Relaxed crystal structures

MnCo2CuAl4 (Cmmm), relaxed in r2SCAN:
{"group": "Cmmm", "cell": {"a": 5.839, "b": 11.807, "c": 2.844}, "sites": [["Mn", "2a", 0, 0, 0], ["Cu", "2b", 0.5, 0, 0], ["Co", "4i", 0, 0.2531, 0], ["Al", "8q", 0.2452, 0.1336, 0.5]]}

MnCoAl (P-3m1), relaxed in r2SCAN:
{"group": "P-3m1", "cell": {"a": 4.134, "c": 5.033}, "sites": [["Mn", "1a", 0, 0, 0], ["Mn", "1b", 0, 0, 0.5], ["Co", "2d", "1/3", "2/3", 0.1863], ["Al", "2d", "1/3", "2/3", 0.7029]]}

MnCo2ZnAl4 (R-3m), relaxed in r2SCAN:
{"group": "R-3m", "cell": {"a": 4.148, "c": 20.468}, "sites": [["Mn", "3a", 0, 0, 0], ["Zn", "3b", 0, 0, 0.5], ["Co", "6c", 0, 0, 0.2526], ["Al", "6c", 0, 0, 0.1242], ["Al", "6c", 0, 0, 0.3754]]}

MnCoAl2 (R-3m), relaxed in r2SCAN:
{"group": "R-3m", "cell": {"a": 2.714, "c": 24.856}, "sites": [["Mn", "3a", 0, 0, 0], ["Co", "3b", 0, 0, 0.5], ["Al", "6c", 0, 0, 0.2466]]}

FeCo2Al4 (R-3m), relaxed in r2SCAN:
{"group": "R-3m", "cell": {"a": 4.065, "c": 19.049}, "sites": [["Fe", "3a", 0, 0, 0], ["Co", "6c", 0, 0, 0.2585], ["Al", "6c", 0, 0, 0.1308], ["Al", "6c", 0, 0, 0.3877]]}

MnCoAl2 (Cmcm), relaxed in r2SCAN:
{"group": "Cmcm", "cell": {"a": 2.772, "b": 9.858, "c": 7.715}, "sites": [["Mn", "4c", 0, 0.0374, 0.25], ["Co", "4c", 0, 0.7534, 0.25], ["Al", "8f", 0, 0.3656, 0.0368]]}
